Relaxed structures from a DFT study of the gas-phase oxidative addition PtCl2(CO)2 + HI → PtHCl2I(CO)2

They can include metastable forms and fragments. Learned potentials proposed many of the starting structures.

A free molecule (2 C, 2 Cl, 1 H, 1 I, 2 O and 1 Pt atoms, singlet), relaxed in ωB97X-D3(BJ):
9
pbc="F F F"
Pt -0.074 0.204 -0.342
C 0.454 -1.702 -0.551
O 0.744 -2.771 -0.738
C -0.014 0.366 1.813
O -0.016 0.566 2.916
Cl -2.298 -0.461 -0.278
Cl 2.164 0.801 -0.497
H -0.18 0.31 -1.874
I -0.78 2.686 -0.45
